Relaxed structures from a DFT study of these cases:
- bis(tert-butylimido)bis(dimethylamido)molybdenum adsorbed on amorphous TiO2 with 4.1 OH per nm²
- the reaction O-H* + Mo(NtBu)2(NMe2)2 → O-Mo(NtBu)(NHtBu)(NMe2)2* (Mo(NtBu)2(NMe2)2 = bis(tert-butylimido)bis(dimethylamido)molybdenum) on amorphous TiO2 with 4.1 OH per nm²
- the reaction O-H* + Mo(NtBu)2(NMe2)2 → O-Mo(NtBu)2(NMe2)* + HNMe2 (Mo(NtBu)2(NMe2)2 = bis(tert-butylimido)bis(dimethylamido)molybdenum) on amorphous TiO2 with 4.1 OH per nm²
- the reaction Mo(NtBu)2(NMe2)2 → Mo(NtBu)2(NMe2)* + NMe2* (Mo(NtBu)2(NMe2)2 = bis(tert-butylimido)bis(dimethylamido)molybdenum) on amorphous TiO2 with 4.1 OH per nm²

They can include metastable forms and reference structures, such as a clean host or a free molecule. Learned potentials proposed many of the starting structures, and made any amorphous part.

A slab (C10H29MoN3O75Ti36), relaxed in r2SCAN+rVV10 with the first 47 atoms held:
154
Lattice="13 0 0 -6.5 11.2583 0 0 0 35" pbc="T T F"
O 7.145 3.862 6
O -3.152 5.491 6.403
O 4.19 3.112 6.476
O 3.922 0.177 6.751
Ti 8.773 4.061 6.781
O -2.293 8.465 6.923
O 9.6 2.466 7.042
Ti 5.65 3.967 7.07
Ti -2.344 6.75 7.476
Ti 3.905 1.723 7.724
O 5.365 5.664 7.66
Ti -2.189 10.043 7.885
O -0.652 6.258 7.987
Ti 9.406 1.253 8.396
O 8.118 4.448 8.43
O 4.618 8.38 8.356
O 4.009 11.092 8.418
O 5.609 2.754 8.466
O 7.615 0.843 8.588
O 2.293 1.978 8.579
O -0.467 9.516 8.633
O -3.709 9.711 8.83
Ti 5.281 6.845 9.042
O 4.681 0.531 9.054
O -3.212 6.684 9.059
O 7.301 7.459 9.077
O 1.489 4.777 9.332
O 6.505 10.214 9.358
Ti 4.756 9.804 9.48
Ti 6.247 1.338 9.596
Ti 8.244 5.801 9.605
Ti 0.102 5.889 9.558
Ti -5.104 9.102 9.731
O 9.808 2.031 9.946
O 3.756 6.204 9.909
Ti 1.299 1.832 10.098
Ti 0.307 9.35 10.187
O 2.165 9.78 10.227
O -0.526 1.768 10.281
O 6.402 5.481 10.282
O 0.693 7.411 10.531
Ti 2.87 4.807 10.566
O -1.097 5.112 10.661
O 4.293 3.589 10.766
O 5.373 8.192 10.752
O -0.17 11.157 10.923
O 1.778 0.325 10.963
O 6.782 2.548 11.077
Ti 10.987 1.445 11.212
O 8.922 5.046 11.154
O -1.403 8.982 11.188
O 4.381 10.747 11.288
O 1.798 3.073 11.359
Ti 5.827 4.229 11.422
O -4.393 8.769 11.43
Ti -2.44 4.949 11.855
Ti 2.642 10.17 11.969
O 1.965 5.521 12.096
O 8.721 0.724 12.198
O 10.65 3.058 12.204
Ti 1.53 7.295 12.27
Ti -2.796 8.587 12.282
O 4.702 5.566 12.364
Ti 5.069 7.483 12.35
O 3.127 8.13 12.352
O 0.921 9.363 12.43
O -2.446 6.768 12.523
Ti -0.746 10.485 12.585
Ti 2.151 0.072 12.719
O -2.683 10.623 12.705
Ti 7.404 1.867 12.771
O 6.81 6.978 12.961
O 11.896 1.185 13.103
Ti 1.857 3.354 13.24
O 6.371 3.862 13.278
O 6.158 0.775 13.45
O 5.45 8.957 13.456
O 2.161 1.611 13.615
O -5.591 10.317 13.572
O -2.147 4.799 13.831
O 0.48 6.873 13.822
O -1.216 9.036 13.779
H 0.241 5.941 13.947
Ti 5.394 10.781 13.877
Ti -1.509 2.983 13.95
O 0.255 3.611 13.999
O -3.756 8.212 14.049
Ti 7.348 8.348 13.967
O 3.474 10.471 14.042
O 3.265 4.001 14.217
Ti 4.801 4.916 14.173
O 8.281 2.504 14.281
Ti -2.875 6.497 14.432
O 4.391 6.656 14.648
O 8.571 5.713 14.931
Ti 7.573 4.196 15.03
Ti -0.338 8.309 15.123
O 10.674 2.415 15.407
O 1.435 8.781 15.384
O -1.595 7.028 15.621
O 5.871 11.085 15.614
O 5.927 4.662 15.65
O 6.765 8.138 15.675
Ti 2.715 10.021 15.679
O 7.823 0.259 15.782
H 6.316 10.338 16.045
Ti 8.955 1.812 16.064
Ti 5.065 7.531 16.106
O 4.018 8.935 16.429
O -0.735 9.73 16.4
H 11.025 0.332 16.526
O 8.29 3.456 16.522
H -1.678 9.844 16.561
O 10.067 0.313 16.73
H -3.31 11.035 17.312
H 5.399 5.628 17.456
O 5.047 6.518 17.612
Mo 0.471 11.217 17.62
H 0.204 8.304 17.985
H -2.946 9.429 18.019
N 7.944 1.403 18.14
H 7.053 4.019 18.248
H 1.866 7.717 18.23
C -3.241 10.459 18.239
N 1.675 9.8 18.279
H 9.541 3.639 18.459
C 1.127 8.466 18.533
N -0.959 11.231 18.622
H 3.649 1.885 18.709
H -4.239 10.421 18.68
H 3.588 9.222 18.891
H 3.289 10.968 18.941
H 5.908 2.915 19.03
C 6.879 3.4 19.124
C 2.85 9.995 19.125
C -2.263 11.117 19.224
C 7.984 2.346 19.27
C 9.367 3.006 19.327
H 10.149 2.245 19.377
C 3.725 1.254 19.596
H 0.925 8.341 19.603
H 6.867 4.034 20.013
H 2.735 1.174 20.05
H 9.439 3.625 20.224
H -1.761 9.255 20.215
H 2.567 9.894 20.18
H 4.395 1.734 20.31
C -2.13 10.246 20.48
H 6.8 1.052 20.556
C 7.756 1.573 20.577
H 8.549 0.843 20.74
H -3.102 10.139 20.966
H -1.435 10.699 21.187
H 7.757 2.273 21.414

A slab (C12H36MoN4O75Ti36), relaxed in r2SCAN+rVV10 with the first 47 atoms held:
164
Lattice="13 0 0 -6.5 11.2583 0 0 0 35" pbc="T T F"
O 7.145 3.862 6
O -3.152 5.491 6.403
O 4.19 3.112 6.476
O 3.922 0.177 6.751
Ti 8.773 4.061 6.781
O -2.293 8.465 6.923
O 9.6 2.466 7.042
Ti 5.65 3.967 7.07
Ti -2.344 6.75 7.476
Ti 3.905 1.723 7.724
O 5.365 5.664 7.66
Ti -2.189 10.043 7.885
O -0.652 6.258 7.987
Ti 9.406 1.253 8.396
O 8.118 4.448 8.43
O 4.618 8.38 8.356
O 4.009 11.092 8.418
O 5.609 2.754 8.466
O 7.615 0.843 8.588
O 2.293 1.978 8.579
O -0.467 9.516 8.633
O -3.709 9.711 8.83
Ti 5.281 6.845 9.042
O 4.681 0.531 9.054
O -3.212 6.684 9.059
O 7.301 7.459 9.077
O 1.489 4.777 9.332
O 6.505 10.214 9.358
Ti 4.756 9.804 9.48
Ti 6.247 1.338 9.596
Ti 8.244 5.801 9.605
Ti 0.102 5.889 9.558
Ti -5.104 9.102 9.731
O 9.808 2.031 9.946
O 3.756 6.204 9.909
Ti 1.299 1.832 10.098
Ti 0.307 9.35 10.187
O 2.165 9.78 10.227
O -0.526 1.768 10.281
O 6.402 5.481 10.282
O 0.693 7.411 10.531
Ti 2.87 4.807 10.566
O -1.097 5.112 10.661
O 4.293 3.589 10.766
O 5.373 8.192 10.752
O -0.17 11.157 10.923
O 1.778 0.325 10.963
O 6.769 2.57 11.092
Ti 10.987 1.428 11.194
O 8.908 5.049 11.158
O 1.814 3.078 11.339
O -1.394 8.974 11.25
O 4.394 10.729 11.267
Ti 5.801 4.262 11.448
O -4.403 8.761 11.44
Ti -2.448 4.97 11.845
Ti 2.677 10.105 11.943
O 8.785 0.702 12.147
O 1.96 5.512 12.095
O 10.687 3.068 12.153
Ti 1.489 7.29 12.303
Ti -2.821 8.576 12.327
O 4.66 5.593 12.365
Ti 5.049 7.51 12.352
O 3.121 8.128 12.364
O 0.944 9.324 12.41
O -2.453 6.765 12.543
Ti 2.172 0.092 12.724
Ti 7.439 1.768 12.661
Ti -0.739 10.33 12.687
O -2.699 10.598 12.738
O 6.769 6.981 12.987
O 11.94 1.201 13.066
Ti 1.891 3.387 13.207
O 6.286 3.915 13.337
O 5.454 9.015 13.416
O 6.283 0.671 13.509
O 2.211 1.652 13.592
O -5.578 10.364 13.618
O -2.175 4.777 13.82
O 0.455 6.849 13.827
Ti -1.452 3.017 13.86
O 0.278 3.653 13.932
H 0.288 5.899 13.941
O -1.178 9.039 13.907
Ti 5.444 10.832 13.899
Ti 7.312 8.382 13.952
O 3.513 10.55 14.016
O 8.331 2.579 14.112
O -3.808 8.181 14.054
Ti 4.754 4.983 14.193
O 3.229 4.066 14.253
Ti -2.972 6.451 14.45
O 4.359 6.728 14.67
O 8.481 5.606 14.944
H 7.09 0.358 15.042
Ti 7.438 4.151 15.018
O 10.771 2.415 15.344
O 1.44 8.975 15.251
Ti -0.273 8.249 15.426
Ti 2.739 10.111 15.616
O 7.855 0.361 15.65
O 5.855 4.688 15.695
O 6.72 8.193 15.654
O 5.807 11.154 15.657
Ti 9.042 1.897 15.778
O -1.877 6.899 15.755
H 1.374 5.328 15.877
H -0.38 5.081 16.059
Ti 5.026 7.622 16.121
H 6.301 10.448 16.1
H -3.908 9.391 16.325
O 8.151 3.233 16.517
O 3.995 9.044 16.455
C 0.517 5.449 16.552
O 9.855 0.413 16.828
H 10.829 0.405 16.807
O -0.92 9.106 16.792
N 0.359 6.844 16.938
H 2.448 7.047 17.041
H 8.102 6.872 17.106
H 0.714 4.822 17.431
H 5.412 5.697 17.424
C -3.714 9.416 17.404
H 10.303 3.943 17.458
O 5.086 6.593 17.609
H -2.901 10.117 17.577
H -0.996 3.512 17.684
C 1.568 7.239 17.661
Mo -1.524 7.458 17.947
N -3.377 8.101 17.925
H 1.547 8.296 17.921
H -4.622 9.776 17.904
C 8.464 7.241 18.071
C -1.954 3.62 18.186
H 7.637 7.798 18.527
H 10.747 2.644 18.577
H 1.681 6.659 18.586
H 8.709 6.393 18.702
N -1.793 5.957 18.777
H -0.442 9.41 18.916
C -1.891 4.631 19.334
N -0.731 8.538 19.349
H 8.945 4.496 19.52
H 0.256 4.54 19.666
C -0.667 4.359 20.218
C 9.822 4.511 20.167
H -0.682 3.316 20.538
H 9.848 3.57 20.719
H 0.344 10.551 20.729
H 1.586 8.359 20.753
C -0.574 8.584 20.807
H 9.725 5.33 20.879
H 0.703 6.835 20.879
H -1.418 10.579 20.933
H -0.673 4.991 21.107
H -1.825 6.872 21.231
C 0.722 7.873 21.21
H -2.701 8.401 21.164
C -0.502 10.057 21.216
C -1.772 7.928 21.487
H 0.848 7.889 22.296
H -0.37 10.149 22.295
H -1.686 8.017 22.572

A slab (C12H36MoN4O75Ti36), relaxed in r2SCAN+rVV10 with the first 47 atoms held:
164
Lattice="13 0 0 -6.5 11.2583 0 0 0 35" pbc="T T F"
O 7.145 3.862 6
O -3.152 5.491 6.403
O 4.19 3.112 6.476
O 3.922 0.177 6.751
Ti 8.773 4.061 6.781
O -2.293 8.465 6.923
O 9.6 2.466 7.042
Ti 5.65 3.967 7.07
Ti -2.344 6.75 7.476
Ti 3.905 1.723 7.724
O 5.365 5.664 7.66
Ti -2.189 10.043 7.885
O -0.652 6.258 7.987
Ti 9.406 1.253 8.396
O 8.118 4.448 8.43
O 4.618 8.38 8.356
O 4.009 11.092 8.418
O 5.609 2.754 8.466
O 7.615 0.843 8.588
O 2.293 1.978 8.579
O -0.467 9.516 8.633
O -3.709 9.711 8.83
Ti 5.281 6.845 9.042
O 4.681 0.531 9.054
O -3.212 6.684 9.059
O 7.301 7.459 9.077
O 1.489 4.777 9.332
O 6.505 10.214 9.358
Ti 4.756 9.804 9.48
Ti 6.247 1.338 9.596
Ti 8.244 5.801 9.605
Ti 0.102 5.889 9.558
Ti -5.104 9.102 9.731
O 9.808 2.031 9.946
O 3.756 6.204 9.909
Ti 1.299 1.832 10.098
Ti 0.307 9.35 10.187
O 2.165 9.78 10.227
O -0.526 1.768 10.281
O 6.402 5.481 10.282
O 0.693 7.411 10.531
Ti 2.87 4.807 10.566
O -1.097 5.112 10.661
O 4.293 3.589 10.766
O 5.373 8.192 10.752
O -0.17 11.157 10.923
O 1.778 0.325 10.963
O 6.77 2.568 11.092
Ti 10.986 1.427 11.195
O 8.9 5.038 11.154
O 1.815 3.08 11.337
O -1.386 8.978 11.252
O 4.394 10.725 11.271
Ti 5.803 4.26 11.447
O -4.397 8.779 11.437
Ti -2.455 4.959 11.836
Ti 2.673 10.121 11.942
O 8.784 0.716 12.147
O 10.687 3.062 12.146
O 1.96 5.517 12.098
Ti 1.507 7.297 12.293
Ti -2.819 8.579 12.324
O 4.672 5.594 12.364
Ti 5.059 7.509 12.356
O 3.126 8.133 12.355
O 0.95 9.328 12.421
O -2.465 6.764 12.524
Ti 2.168 0.075 12.723
Ti 7.441 1.789 12.674
Ti -0.732 10.335 12.685
O -2.69 10.596 12.751
O 6.781 7 12.981
O 11.913 1.194 13.079
Ti 1.884 3.375 13.204
O 6.293 3.904 13.334
O 5.437 9.008 13.443
O 6.292 0.676 13.509
O 2.194 1.636 13.585
O -5.595 10.361 13.617
O -2.204 4.767 13.799
Ti -1.463 3.019 13.865
O 0.267 3.649 13.916
O 0.504 6.891 13.86
O -1.161 9.021 13.904
Ti 5.428 10.825 13.911
H 0.349 5.942 13.999
O -3.806 8.194 14.047
Ti 7.312 8.387 13.976
O 3.478 10.543 14.027
O 8.338 2.586 14.131
O 3.232 4.047 14.238
Ti 4.755 4.971 14.192
Ti -2.988 6.452 14.417
O 4.352 6.719 14.656
O 8.457 5.619 14.921
Ti 7.442 4.161 15.031
H 7.091 0.395 15.051
O 10.779 2.434 15.367
Ti -0.303 8.189 15.41
O 1.337 9.033 15.366
O -1.811 6.884 15.643
Ti 2.717 10.136 15.636
O 7.837 0.399 15.683
O 5.846 4.683 15.693
O 6.71 8.181 15.671
O 5.792 11.153 15.661
Ti 9.051 1.924 15.803
H 1.515 5.422 15.794
H -0.221 5.033 15.982
Ti 5.004 7.619 16.111
H 6.293 10.465 16.124
O 3.967 9.048 16.429
O 8.176 3.266 16.537
C 0.652 5.456 16.473
O 9.843 0.41 16.839
O -1.081 9.144 16.807
H 10.816 0.4 16.851
N 0.386 6.825 16.911
H 2.455 7.175 17.086
H 0.89 4.822 17.334
H 7.727 6.831 17.254
H -4.511 9.18 17.306
H -0.586 9.723 17.396
H 5.368 5.706 17.465
O 5.009 6.597 17.596
H -1.532 2.807 17.707
C 1.546 7.268 17.683
H 8.784 5.569 17.902
C 8.438 6.588 18.048
Mo -1.542 7.002 18.05
N -3.449 7.516 18.04
H 1.439 8.306 17.999
C -3.902 8.883 18.171
H -3.061 9.57 18.238
H 0.041 3.147 18.43
N -1.696 5.308 18.466
H 1.67 6.651 18.58
C -1.014 2.983 18.65
H 9.337 3.569 18.958
H 7.893 6.647 19.004
H -4.529 8.995 19.07
H -1.098 2.092 19.277
C -1.621 4.191 19.375
N -0.916 7.871 19.424
H 0.541 10.117 19.541
H -1.189 10.502 19.709
C 9.948 3.853 19.816
C -0.322 10.068 20.211
H 9.486 4.715 20.299
H 0.234 4.844 20.284
H 9.967 3.02 20.523
C -0.772 4.554 20.594
C -0.607 8.613 20.612
H 1.491 8.056 20.654
H -2.702 8.973 21.038
H -1.22 5.392 21.129
H -0.095 10.674 21.091
H -0.696 3.702 21.274
C 0.622 8.023 21.312
C -1.826 8.561 21.542
H 0.442 6.986 21.595
H -2.045 7.53 21.822
H 0.851 8.595 22.214
H -1.635 9.138 22.45
